Relaxed structures: Fm-3m NiSi2(110) on F-43m BN(110)

1 cell of NiSi2(110) on 2 of BN(110), with [1-10] along [001]; the film is strained by −5.0% and −5.0% in the plane and +5.0% along its normal. The learned potential PET-MAD placed the film on the substrate, for up to three pairs of terminations. DFT then relaxed up to 6 Å on each side of the interface, with the rest of the substrate held and the rest of the film rigid, and the same atoms of each slab alone.

The strained slab of Fm-3m NiSi2(110) alone (7 Ni and 14 Si atoms), relaxed in r2SCAN+rVV10:
21
Lattice="0 3.6106 0 -5.1061 0 0 0 0 25.6" pbc="T T F"
Si -3.728 2.14 6.838
Si -1.372 2.14 6.838
Ni -5.103 0.335 6.904
Si -3.877 0.334 8.783
Si -1.222 0.334 8.784
Ni -2.55 2.14 8.934
Ni -5.103 0.334 10.829
Si -3.78 2.139 10.83
Si -1.319 2.139 10.83
Si -3.879 0.334 12.8
Si -1.221 0.333 12.801
Ni -2.549 2.138 12.799
Ni -5.103 0.335 14.755
Si -3.791 2.14 14.751
Si -1.309 2.141 14.752
Ni -2.552 2.143 16.623
Si -3.868 0.339 16.776
Si -1.237 0.338 16.775
Ni -0.001 0.343 18.639
Si -3.733 2.147 18.749
Si -1.376 2.147 18.754
